Relaxed structures: Ia-3 Ho2O3(100) on 4H SiC(11-20)

1 cell of Ho2O3(100) on 2 of SiC(11-20), with [010] along [0001]; the film is strained by +1.4% and −4.2% in the plane and +1.6% along its normal. The learned potential PET-MAD placed the film on the substrate, for up to three pairs of terminations. DFT then relaxed up to 6 Å on each side of the interface, with the rest of the substrate held and the rest of the film rigid, and the same atoms of each slab alone.

The interface (96 C, 64 Ho, 96 O and 96 Si atoms), relaxed in r2SCAN+rVV10:
352
Lattice="0 10.0628 0 -10.6485 0 0 0 0 56" pbc="T T F"
C -8.004 1.851 7.147
C -2.679 1.851 7.147
C -9.747 4.351 7.229
C -4.423 4.351 7.229
C -7.97 6.88 7.151
C -2.646 6.88 7.151
C -6.23 9.383 7.23
C -0.906 9.383 7.23
Si -7.798 0.123 7.389
Si -2.474 0.123 7.389
Si -9.568 2.62 7.416
Si -4.244 2.62 7.416
Si -8.181 5.153 7.392
Si -2.856 5.153 7.392
Si -6.407 7.652 7.418
Si -1.083 7.652 7.418
Si -7.104 2.509 8.638
Si -1.78 2.509 8.638
Si -8.872 7.544 8.639
Si -3.547 7.544 8.639
C -5.346 1.866 8.685
C -0.022 1.866 8.685
C -7.098 4.388 8.683
C -1.774 4.388 8.683
Si -5.347 5.022 8.664
Si -0.023 5.022 8.664
C -10.628 6.898 8.685
C -5.304 6.898 8.685
C -8.879 9.423 8.682
C -3.555 9.423 8.682
Si -10.631 10.053 8.666
Si -5.307 10.053 8.666
C -7.984 1.886 10.223
C -2.659 1.886 10.223
C -9.777 4.41 10.235
C -4.453 4.41 10.235
Si -8 5.029 10.249
Si -2.675 5.029 10.249
C -7.991 6.919 10.222
C -2.666 6.919 10.222
C -6.199 9.441 10.238
C -0.874 9.441 10.238
Si -7.976 10.06 10.25
Si -2.652 10.06 10.25
Si -9.764 2.518 10.253
Si -4.44 2.518 10.253
Si -6.21 7.549 10.254
Si -0.886 7.549 10.254
C -5.327 1.882 11.774
C -0.003 1.882 11.774
Si -7.102 2.513 11.767
Si -1.778 2.513 11.767
C -7.101 4.406 11.771
C -1.777 4.406 11.771
Si -5.327 5.027 11.773
Si -0.003 5.027 11.773
C -10.647 6.913 11.774
C -5.323 6.913 11.774
Si -8.872 7.545 11.767
Si -3.548 7.545 11.767
C -8.872 9.437 11.771
C -3.548 9.437 11.771
Si -10.646 10.059 11.774
Si -5.322 10.059 11.774
C -7.986 1.884 13.308
C -2.662 1.884 13.308
Si -9.761 2.515 13.308
Si -4.437 2.515 13.308
C -9.761 4.407 13.308
C -4.437 4.407 13.308
Si -7.986 5.03 13.308
Si -2.662 5.03 13.308
C -7.986 6.916 13.308
C -2.662 6.916 13.308
Si -6.212 7.546 13.308
Si -0.887 7.546 13.308
C -6.212 9.438 13.308
C -0.887 9.438 13.308
Si -7.986 10.062 13.308
Si -2.662 10.062 13.308
C -5.324 1.884 14.845
C 0 1.884 14.845
Si -7.099 2.515 14.845
Si -1.775 2.515 14.845
C -7.099 4.407 14.845
C -1.775 4.407 14.845
Si -5.324 5.03 14.845
Si 0 5.03 14.845
C -5.324 6.916 14.845
C 0 6.916 14.845
Si -8.874 7.546 14.845
Si -3.549 7.546 14.845
C -8.874 9.438 14.845
C -3.549 9.438 14.845
Si -5.324 10.062 14.845
Si 0 10.062 14.845
C -7.986 1.884 16.382
C -2.662 1.884 16.382
Si -9.761 2.515 16.382
Si -4.437 2.515 16.382
C -9.761 4.407 16.382
C -4.437 4.407 16.382
Si -7.986 5.03 16.382
Si -2.662 5.03 16.382
C -7.986 6.916 16.382
C -2.662 6.916 16.382
Si -6.212 7.546 16.382
Si -0.887 7.546 16.382
C -6.212 9.438 16.382
C -0.887 9.438 16.382
Si -7.986 10.062 16.382
Si -2.662 10.062 16.382
C -5.324 1.884 17.919
C 0 1.884 17.919
Si -7.099 2.515 17.919
Si -1.775 2.515 17.919
C -7.099 4.407 17.919
C -1.775 4.407 17.919
Si -5.324 5.03 17.919
Si 0 5.03 17.919
C -5.324 6.916 17.919
C 0 6.916 17.919
Si -8.874 7.546 17.919
Si -3.549 7.546 17.919
C -8.874 9.438 17.919
C -3.549 9.438 17.919
Si -5.324 10.062 17.919
Si 0 10.062 17.919
C -7.977 6.909 19.45
Si -7.984 0 19.451
C -7.985 1.883 19.453
C -2.667 1.885 19.453
Si -9.759 2.51 19.459
Si -4.443 2.518 19.468
C -9.759 4.404 19.457
C -4.436 4.41 19.463
Si -7.978 5.022 19.462
Si -2.663 5.035 19.46
C -2.662 6.919 19.469
Si -6.198 7.543 19.47
Si -0.888 7.539 19.469
C -6.211 9.438 19.457
C -0.89 9.433 19.458
Si -2.666 10.059 19.456
Si -10.639 0 20.973
Si -5.311 0.009 20.977
C -5.317 1.894 21.015
C -0.003 1.885 20.999
Si -7.099 2.515 20.994
Si -1.778 2.531 20.975
C -7.103 4.404 20.993
C -1.789 4.422 21.001
Si -5.329 5.039 20.999
Si -0.009 5.026 20.98
C -10.644 6.914 21.022
C -5.321 6.927 21.012
Si -8.861 7.536 20.973
Si -3.54 7.545 21.027
C -8.867 9.428 20.984
C -3.539 9.441 20.989
C -8.006 1.856 22.51
C -2.682 1.886 22.519
C -9.73 4.374 22.53
C -7.938 6.878 22.521
C -6.221 9.432 22.542
Si -7.971 10.055 22.53
Si -2.678 0.008 22.551
Si -9.752 2.489 22.577
Si -4.45 2.543 22.609
C -4.431 4.417 22.577
Si -7.955 4.985 22.597
Si -2.679 5.05 22.592
C -2.656 6.923 22.6
Si -6.163 7.542 22.623
Si -0.901 7.52 22.599
C -0.91 9.403 22.551
Si -10.484 0.103 23.812
Si -5.157 0.193 23.799
Si -1.588 2.597 23.807
Si -0.129 5.081 23.842
Si -9.027 7.577 23.782
Si -5.537 5.171 23.887
Si -7.103 2.481 24.029
C -1.719 4.331 24.019
C -8.906 9.326 23.995
C -3.592 9.491 24.01
C -0.007 1.828 24.093
C -5.335 1.926 24.116
C -7.086 4.318 24.052
C -5.287 6.921 24.107
Si -3.593 7.634 24.128
C -10.609 6.839 24.155
O -7.687 1.69 25.349
O -2.764 7.562 25.535
Ho -8.26 9.808 26.398
Ho -2.98 9.765 26.423
Ho -0.841 7.078 26.606
Ho -5.994 2.344 26.714
O -9.992 8.896 27.281
O -4.638 0.593 27.388
O -1.794 1.109 27.528
O -7.136 8.4 27.543
O -7.399 3.779 27.605
O -2.125 5.654 27.616
O -10.033 6.081 27.923
O -7.402 1.06 27.969
O -4.636 3.43 28.023
O -2.098 8.432 27.954
Ho -8.693 7.511 28.83
Ho -3.322 1.959 28.89
Ho -8.569 2.603 28.948
Ho -3.268 6.885 28.942
Ho -5.993 9.726 28.924
Ho -0.644 9.811 28.874
Ho -6.094 4.636 29.019
Ho -0.765 4.872 29.023
O -9.803 1.028 29.962
O -2.175 3.447 30.047
O -7.532 6.045 30.026
O -4.489 8.451 29.974
O -4.906 1.174 30.316
O -9.941 3.775 30.329
O -4.627 5.718 30.341
O -10.236 8.301 30.29
O -2.021 0.661 30.414
O -7.094 3.259 30.367
O -1.784 6.241 30.362
O -7.364 8.81 30.423
Ho -0.672 2.214 31.237
Ho -6.011 7.267 31.242
Ho -3.032 4.734 31.619
Ho -8.355 4.751 31.618
Ho -8.992 9.761 31.555
Ho -3.663 9.778 31.561
Ho -5.985 2.188 31.958
Ho -0.663 7.295 31.953
O -7.376 0.655 32.772
O -4.632 3.793 32.772
O -9.956 5.686 32.772
O -2.051 8.825 32.772
O -10.255 1.169 32.871
O -1.753 3.279 32.872
O -7.077 6.201 32.872
O -4.931 8.311 32.872
O -4.507 1.009 33.202
O -7.501 3.439 33.202
O -2.177 6.04 33.202
O -9.831 8.47 33.202
Ho -8.666 1.891 34.26
Ho -3.342 2.557 34.26
Ho -6.004 4.74 34.26
Ho -0.68 4.74 34.261
Ho -8.666 6.923 34.261
Ho -3.342 7.589 34.26
Ho -6.004 9.771 34.261
Ho -0.68 9.771 34.26
O -2.176 1.009 35.319
O -9.831 3.439 35.319
O -4.507 6.04 35.319
O -7.501 8.471 35.319
O -7.077 1.169 35.65
O -4.931 3.279 35.649
O -10.255 6.201 35.65
O -1.753 8.31 35.649
O -9.956 0.655 35.749
O -2.052 3.793 35.749
O -7.376 5.687 35.749
O -4.632 8.825 35.749
Ho -0.679 2.224 36.584
Ho -6.004 7.256 36.584
Ho -9 4.74 36.928
Ho -3.676 4.74 36.928
Ho -8.332 9.771 36.928
Ho -3.007 9.771 36.928
Ho -6.004 2.224 37.273
Ho -0.679 7.256 37.273
O -4.632 0.655 38.108
O -7.376 3.793 38.107
O -2.051 5.687 38.107
O -9.956 8.825 38.108
O -1.753 1.169 38.207
O -10.255 3.28 38.208
O -4.93 6.2 38.207
O -7.077 8.31 38.208
O -7.501 1.009 38.537
O -4.507 3.439 38.538
O -9.831 6.041 38.538
O -2.176 8.47 38.537
Ho -3.342 1.891 39.596
Ho -8.666 2.557 39.596
Ho -6.004 4.74 39.596
Ho -0.68 4.74 39.596
Ho -3.342 6.923 39.596
Ho -8.666 7.589 39.596
Ho -6.004 9.771 39.596
Ho -0.68 9.771 39.596
O -9.831 1.009 40.655
O -2.176 3.439 40.655
O -7.501 6.041 40.655
O -4.507 8.471 40.655
O -4.93 1.169 40.985
O -7.077 3.279 40.985
O -1.753 6.201 40.985
O -10.255 8.31 40.985
O -2.051 0.655 41.085
O -9.956 3.793 41.085
O -4.632 5.686 41.085
O -7.376 8.825 41.085
Ho -0.679 2.224 41.92
Ho -6.004 7.256 41.92
Ho -3.035 4.711 42.295
Ho -8.36 4.77 42.296
Ho -8.957 9.773 42.284
Ho -3.634 9.77 42.284
Ho -6.001 2.215 42.636
Ho -0.678 7.267 42.636
O -4.668 3.781 43.478
O -9.992 5.702 43.475
O -7.362 0.648 43.637
O -10.216 1.212 43.566
O -1.776 3.258 43.575
O -7.101 6.224 43.577
O -4.895 8.272 43.566
O -2.037 8.834 43.639
O -4.487 0.977 43.858
O -7.539 3.421 43.875
O -2.214 6.06 43.873
O -9.811 8.505 43.859
Ho -8.725 1.908 44.968
Ho -3.33 2.455 45.039
Ho -6.086 4.68 44.985
Ho -0.759 4.8 44.981
Ho -8.652 7.03 45.04
Ho -3.403 7.571 44.965
Ho -5.882 9.645 44.999
Ho -0.559 9.902 44.997
O -2.008 1.033 46.016
O -9.858 3.519 45.986
O -4.535 5.961 45.986
O -7.331 8.451 46.019
O -5.054 3.169 46.329
O -10.38 6.315 46.325
O -9.852 0.768 46.414
O -4.525 8.715 46.413
O -2.116 3.837 46.545
O -7.441 5.647 46.551
Ho -0.555 2.281 47.305
Ho -5.878 7.203 47.306
Ho -3.98 4.543 47.576
Ho -9.311 4.942 47.575
O -10.386 3.598 48.742
O -5.048 5.892 48.743

The strained slab of Ia-3 Ho2O3(100) alone (64 Ho and 96 O atoms), relaxed in r2SCAN+rVV10:
160
Lattice="0 10.0628 0 -10.6485 0 0 0 0 38.4" pbc="T T F"
O -6.955 0.878 7.514
O -1.63 8.604 7.514
Ho -8.008 9.591 8.661
Ho -2.683 9.953 8.661
Ho -6.101 2.151 8.932
Ho -0.776 7.331 8.932
O -4.551 0.598 9.669
O -9.875 8.883 9.669
O -7.447 3.67 9.785
O -2.122 5.811 9.785
O -1.617 1.262 9.883
O -6.941 8.219 9.883
O -7.442 0.931 10.24
O -4.652 3.393 10.216
O -9.976 6.088 10.216
O -2.118 8.55 10.241
Ho -3.33 1.98 11.155
Ho -8.571 2.55 11.232
Ho -6.103 4.604 11.189
Ho -0.778 4.877 11.189
Ho -3.247 6.93 11.232
Ho -8.655 7.501 11.155
Ho -5.895 9.698 11.207
Ho -0.571 9.845 11.207
O -9.767 1.034 12.298
O -2.17 3.473 12.304
O -7.495 6.008 12.304
O -4.443 8.446 12.298
O -9.941 3.795 12.536
O -4.617 5.686 12.536
O -4.886 1.174 12.59
O -7.077 3.242 12.6
O -1.753 6.238 12.6
O -10.211 8.306 12.59
O -1.994 0.679 12.71
O -7.318 8.802 12.709
Ho -0.659 2.242 13.507
Ho -5.983 7.239 13.507
Ho -8.345 4.742 13.872
Ho -3.021 4.738 13.872
Ho -8.957 9.751 13.854
Ho -3.633 9.792 13.854
Ho -5.972 2.192 14.223
Ho -0.648 7.288 14.223
O -7.36 0.655 15.043
O -4.616 3.794 15.044
O -9.941 5.686 15.044
O -2.036 8.825 15.044
O -10.239 1.169 15.143
O -1.737 3.279 15.144
O -7.061 6.201 15.144
O -4.915 8.311 15.144
O -4.491 1.009 15.474
O -7.485 3.439 15.473
O -2.161 6.04 15.474
O -9.816 8.47 15.474
Ho -8.65 1.891 16.532
Ho -3.326 2.557 16.532
Ho -5.988 4.74 16.532
Ho -0.664 4.74 16.533
Ho -8.65 6.923 16.532
Ho -3.326 7.589 16.532
Ho -5.988 9.772 16.533
Ho -0.664 9.771 16.532
O -2.161 1.009 17.591
O -9.815 3.439 17.591
O -4.491 6.04 17.591
O -7.485 8.471 17.591
O -7.062 1.169 17.922
O -4.915 3.279 17.921
O -10.239 6.201 17.922
O -1.737 8.31 17.921
O -9.941 0.655 18.021
O -2.036 3.793 18.021
O -7.36 5.687 18.021
O -4.616 8.825 18.021
Ho -0.664 2.224 18.856
Ho -5.988 7.256 18.856
Ho -8.984 4.74 19.201
Ho -3.66 4.74 19.2
Ho -8.316 9.771 19.2
Ho -2.992 9.771 19.2
Ho -5.988 2.224 19.545
Ho -0.664 7.256 19.545
O -4.616 0.655 20.38
O -7.36 3.793 20.379
O -2.036 5.687 20.379
O -9.94 8.825 20.379
O -1.737 1.169 20.479
O -10.24 3.28 20.48
O -4.915 6.2 20.479
O -7.061 8.31 20.479
O -7.485 1.009 20.809
O -4.491 3.439 20.809
O -9.816 6.041 20.81
O -2.161 8.471 20.809
Ho -3.326 1.891 21.868
Ho -8.65 2.557 21.868
Ho -5.988 4.74 21.868
Ho -0.664 4.74 21.868
Ho -3.326 6.923 21.868
Ho -8.65 7.589 21.868
Ho -5.988 9.771 21.868
Ho -0.664 9.772 21.868
O -9.815 1.009 22.927
O -2.161 3.439 22.927
O -7.485 6.041 22.927
O -4.491 8.471 22.927
O -4.915 1.169 23.257
O -7.061 3.279 23.257
O -1.737 6.201 23.257
O -10.239 8.311 23.257
O -2.036 0.656 23.357
O -9.94 3.793 23.357
O -4.616 5.687 23.357
O -7.36 8.825 23.357
Ho -0.664 2.224 24.192
Ho -5.988 7.256 24.192
Ho -3.019 4.711 24.567
Ho -8.344 4.77 24.568
Ho -8.941 9.773 24.556
Ho -3.618 9.771 24.556
Ho -5.985 2.215 24.908
Ho -0.662 7.267 24.908
O -4.652 3.781 25.75
O -9.976 5.702 25.747
O -10.201 1.212 25.838
O -1.76 3.258 25.847
O -7.086 6.224 25.849
O -4.879 8.272 25.838
O -7.346 0.648 25.909
O -2.022 8.834 25.91
O -4.472 0.977 26.13
O -7.523 3.421 26.147
O -2.198 6.06 26.145
O -9.795 8.505 26.131
Ho -8.709 1.909 27.24
Ho -3.387 7.571 27.237
Ho -3.314 2.455 27.311
Ho -6.07 4.681 27.257
Ho -0.744 4.8 27.253
Ho -8.637 7.03 27.312
Ho -5.866 9.645 27.271
Ho -0.544 9.902 27.269
O -1.992 1.033 28.288
O -9.842 3.52 28.258
O -4.52 5.962 28.259
O -7.315 8.451 28.291
O -5.039 3.17 28.601
O -10.364 6.315 28.597
O -9.837 0.769 28.686
O -4.509 8.715 28.685
O -2.101 3.837 28.817
O -7.426 5.647 28.823
Ho -0.539 2.281 29.577
Ho -5.862 7.203 29.578
Ho -3.965 4.543 29.848
Ho -9.295 4.942 29.847
O -10.37 3.598 31.014
O -5.032 5.892 31.015

The interface (96 C, 64 Ho, 96 O and 96 Si atoms), relaxed in r2SCAN+rVV10:
352
Lattice="0 10.0628 0 -10.6485 0 0 0 0 56" pbc="T T F"
C -8.004 1.851 7.116
C -2.679 1.851 7.116
C -7.97 6.88 7.12
C -2.646 6.88 7.12
C -9.747 4.351 7.198
C -4.423 4.351 7.198
C -6.23 9.383 7.199
C -0.906 9.383 7.199
Si -7.798 0.123 7.358
Si -2.474 0.123 7.358
Si -9.568 2.62 7.385
Si -4.244 2.62 7.385
Si -8.181 5.153 7.361
Si -2.856 5.153 7.361
Si -6.407 7.652 7.387
Si -1.083 7.652 7.387
Si -7.104 2.509 8.607
Si -1.78 2.509 8.607
Si -5.347 5.022 8.633
Si -0.023 5.022 8.633
Si -8.872 7.544 8.608
Si -3.547 7.544 8.608
Si -10.631 10.053 8.635
Si -5.307 10.053 8.635
C -5.346 1.866 8.654
C -0.022 1.866 8.654
C -7.098 4.388 8.652
C -1.774 4.388 8.652
C -10.628 6.898 8.654
C -5.304 6.898 8.654
C -8.879 9.423 8.651
C -3.555 9.423 8.651
C -7.984 1.886 10.192
C -2.659 1.886 10.192
Si -9.764 2.518 10.222
Si -4.44 2.518 10.222
C -9.777 4.41 10.204
C -4.453 4.41 10.204
Si -8 5.029 10.218
Si -2.675 5.029 10.218
C -7.991 6.919 10.191
C -2.666 6.919 10.191
Si -6.21 7.549 10.223
Si -0.886 7.549 10.223
C -6.199 9.441 10.207
C -0.874 9.441 10.207
Si -7.976 10.06 10.219
Si -2.652 10.06 10.219
C -5.327 1.882 11.743
C -0.003 1.882 11.743
Si -7.102 2.513 11.736
Si -1.778 2.513 11.736
C -7.101 4.406 11.74
C -1.777 4.406 11.74
Si -5.327 5.027 11.742
Si -0.003 5.027 11.742
C -10.647 6.913 11.743
C -5.323 6.913 11.743
Si -8.872 7.545 11.736
Si -3.548 7.545 11.736
C -8.872 9.437 11.74
C -3.548 9.437 11.74
Si -10.646 10.059 11.743
Si -5.322 10.059 11.743
C -7.986 1.884 13.277
C -2.662 1.884 13.277
Si -9.761 2.515 13.277
Si -4.437 2.515 13.277
C -9.761 4.407 13.277
C -4.437 4.407 13.277
Si -7.986 5.03 13.277
Si -2.662 5.03 13.277
C -7.986 6.916 13.277
C -2.662 6.916 13.277
Si -6.212 7.546 13.277
Si -0.887 7.546 13.277
C -6.212 9.438 13.277
C -0.887 9.438 13.277
Si -7.986 10.062 13.277
Si -2.662 10.062 13.277
C -5.324 1.884 14.814
C 0 1.884 14.814
Si -7.099 2.515 14.814
Si -1.775 2.515 14.814
C -7.099 4.407 14.814
C -1.775 4.407 14.814
Si -5.324 5.03 14.814
Si 0 5.03 14.814
C -5.324 6.916 14.814
C 0 6.916 14.814
Si -8.874 7.546 14.814
Si -3.549 7.546 14.814
C -8.874 9.438 14.814
C -3.549 9.438 14.814
Si -5.324 10.062 14.814
Si 0 10.062 14.814
C -7.986 1.884 16.351
C -2.662 1.884 16.351
Si -9.761 2.515 16.351
Si -4.437 2.515 16.351
C -9.761 4.407 16.351
C -4.437 4.407 16.351
Si -7.986 5.03 16.351
Si -2.662 5.03 16.351
C -7.986 6.916 16.351
C -2.662 6.916 16.351
Si -6.212 7.546 16.351
Si -0.887 7.546 16.351
C -6.212 9.438 16.351
C -0.887 9.438 16.351
Si -7.986 10.062 16.351
Si -2.662 10.062 16.351
C -5.324 1.884 17.888
C 0 1.884 17.888
Si -7.099 2.515 17.888
Si -1.775 2.515 17.888
C -7.099 4.407 17.888
C -1.775 4.407 17.888
Si -5.324 5.03 17.888
Si 0 5.03 17.888
C -5.324 6.916 17.888
C 0 6.916 17.888
Si -8.874 7.546 17.888
Si -3.549 7.546 17.888
C -8.874 9.438 17.888
C -3.549 9.438 17.888
Si -5.324 10.062 17.888
Si 0 10.062 17.888
C -7.99 1.881 19.421
C -2.665 1.882 19.432
Si -9.764 2.515 19.429
Si -4.441 2.518 19.434
C -9.76 4.408 19.427
C -4.441 4.405 19.422
Si -7.982 5.028 19.424
Si -2.67 5.024 19.429
C -7.984 6.914 19.422
C -2.66 6.914 19.428
Si -6.204 7.54 19.432
Si -0.889 7.543 19.43
C -6.209 9.436 19.428
C -0.888 9.437 19.43
Si -7.982 10.059 19.425
Si -2.665 10.06 19.428
Si -10.634 0.008 20.947
Si -7.097 2.522 20.945
C -7.109 4.41 20.948
Si -8.876 7.543 20.945
Si -5.312 0.003 20.955
C -10.646 1.892 20.972
C -5.319 1.887 20.979
Si -1.777 2.521 20.964
C -1.785 4.409 20.968
Si -5.321 5.023 20.976
Si -0.015 5.031 20.95
C -5.331 6.914 20.962
C -0.007 6.918 20.974
Si -3.557 7.544 20.961
C -8.865 9.434 20.966
C -3.531 9.442 20.967
C -8.019 1.852 22.481
C -2.672 1.872 22.55
C -9.749 4.399 22.515
C -4.441 4.396 22.506
Si -7.973 5.006 22.536
Si -2.695 5.01 22.544
C -7.975 6.894 22.5
C -2.648 6.893 22.532
Si -0.893 7.534 22.546
C -6.221 9.401 22.509
C -0.883 9.416 22.53
Si -7.966 10.048 22.526
Si -2.65 10.051 22.547
Si -9.763 2.516 22.553
Si -4.446 2.529 22.568
Si -6.195 7.511 22.563
Si -10.462 0.141 23.807
Si -5.155 0.056 23.833
Si -6.962 2.609 23.78
Si -1.578 2.625 23.844
Si -0.147 5.129 23.835
Si -9.018 7.641 23.797
Si -3.793 7.627 23.815
C -7.043 4.332 23.928
C -5.376 1.796 24.047
C -1.743 4.378 24.033
C -5.361 6.871 24.039
C -3.556 9.363 23.987
C -10.632 1.87 24.065
Si -5.358 5.047 24.09
C -10.627 6.898 24.082
C -8.871 9.399 24.051
O -4.532 4.399 25.299
Ho -0.821 7.875 26.39
Ho -5.108 2.513 26.464
Ho -2.956 5.033 26.716
Ho -8.297 0.083 26.766
O -6.891 1.736 27.221
O -9.724 8.502 27.264
O -1.58 3.572 27.463
O -4.207 6.609 27.495
O -4.078 1.155 27.588
O -1.834 9.142 27.613
O -1.365 6.34 27.653
O -9.515 1.244 27.997
O -4.37 3.901 27.969
O -7.068 8.963 27.967
O -8.571 5.023 28.175
Ho -8.133 2.802 28.826
Ho -0.159 4.74 28.808
Ho -8.476 7.417 28.845
Ho -5.628 0.314 28.92
Ho -2.851 2.533 28.918
Ho -5.551 5.518 28.908
Ho -2.965 7.688 28.907
Ho -0.255 9.91 28.96
O -1.405 1.302 30.032
O -6.622 3.939 30.023
O -4.459 8.898 29.974
O -9.973 6.316 30.077
O -7.188 1.205 30.232
O -9.333 9.002 30.238
O -9.603 3.495 30.333
O -1.807 4.094 30.272
O -4.051 6.166 30.301
O -6.941 6.71 30.269
O -4.303 1.601 30.4
O -1.586 8.613 30.407
Ho -8.284 5.108 31.176
Ho -2.946 0.086 31.252
Ho -5.911 2.587 31.567
Ho -0.592 2.634 31.576
Ho -5.302 7.622 31.582
Ho -10.643 7.653 31.602
Ho -8.272 0.092 31.855
Ho -2.93 5.106 31.897
O -9.646 1.655 32.741
O -4.322 3.549 32.741
O -1.578 6.687 32.741
O -6.902 8.58 32.741
O -1.877 1.141 32.841
O -7.202 4.062 32.841
O -9.348 6.172 32.841
O -4.023 9.094 32.841
O -6.777 1.301 33.171
O -1.453 3.903 33.171
O -4.447 6.333 33.171
O -9.771 8.934 33.171
Ho -0.288 0.419 34.23
Ho -8.274 2.602 34.23
Ho -2.95 2.602 34.23
Ho -5.612 4.785 34.23
Ho -0.288 5.45 34.23
Ho -8.274 7.633 34.23
Ho -2.95 7.633 34.23
Ho -5.612 9.816 34.23
O -4.447 1.301 35.288
O -9.771 3.903 35.289
O -6.777 6.333 35.288
O -1.453 8.934 35.289
O -9.348 1.141 35.619
O -4.023 4.063 35.618
O -1.877 6.173 35.619
O -7.201 9.094 35.618
O -1.578 1.655 35.719
O -6.902 3.548 35.719
O -9.646 6.686 35.719
O -4.322 8.58 35.719
Ho -2.95 0.086 36.553
Ho -8.274 5.117 36.553
Ho -10.602 2.602 36.898
Ho -5.278 2.602 36.898
Ho -5.946 7.633 36.898
Ho -0.622 7.633 36.898
Ho -8.274 0.086 37.242
Ho -2.95 5.117 37.242
O -6.902 1.656 38.077
O -1.578 3.548 38.077
O -4.322 6.686 38.077
O -9.646 8.58 38.077
O -4.023 1.141 38.177
O -9.347 4.063 38.177
O -7.201 6.173 38.177
O -1.877 9.093 38.177
O -9.771 1.301 38.507
O -4.447 3.903 38.507
O -1.453 6.332 38.507
O -6.777 8.934 38.507
Ho -5.612 0.419 39.566
Ho -8.275 2.602 39.566
Ho -2.95 2.602 39.566
Ho -0.288 4.784 39.566
Ho -5.612 5.45 39.566
Ho -8.275 7.633 39.566
Ho -2.95 7.633 39.566
Ho -0.288 9.816 39.566
O -1.453 1.301 40.624
O -6.777 3.902 40.624
O -9.771 6.332 40.624
O -4.447 8.934 40.625
O -7.201 1.141 40.955
O -1.877 4.063 40.954
O -4.024 6.172 40.955
O -9.348 9.094 40.954
O -4.322 1.655 41.055
O -9.646 3.549 41.055
O -6.902 6.687 41.054
O -1.578 8.58 41.054
Ho -2.95 0.086 41.889
Ho -8.274 5.117 41.889
Ho -0.586 2.591 42.25
Ho -10.646 7.596 42.247
Ho -5.326 7.665 42.23
Ho -5.912 2.639 42.263
Ho -8.285 0.114 42.565
Ho -2.957 5.117 42.643
O -6.924 8.649 43.41
O -9.628 1.654 43.471
O -4.263 3.482 43.512
O -7.145 4.104 43.549
O -9.422 6.114 43.531
O -1.865 1.197 43.583
O -1.619 6.722 43.586
O -4.034 9.027 43.594
O -4.62 6.306 43.726
O -1.264 3.928 43.811
O -9.801 8.914 43.798
O -6.774 1.351 43.854
Ho -0.305 0.297 44.868
Ho -8.298 7.694 44.929
Ho -5.627 9.914 44.914
Ho -8.199 2.626 44.965
Ho -2.784 2.829 45.035
Ho -5.506 4.758 45.036
Ho -0.282 5.519 45.01
Ho -3.179 7.416 45.023
O -3.15 5.051 45.661
O -4.188 1.269 45.863
O -1.71 8.954 45.856
O -6.704 6.415 45.97
O -9.408 1.106 46.282
O -9.845 3.905 46.315
O -9.595 6.648 46.32
O -7.197 9.151 46.26
O -6.92 3.647 46.398
O -4.348 8.475 46.702
O -1.564 1.773 46.779
Ho -2.97 0.059 47.031
Ho -8.129 5.287 47.236
Ho -10.364 2.326 47.519
Ho -6.248 7.822 47.571
O -7.252 6.432 48.762
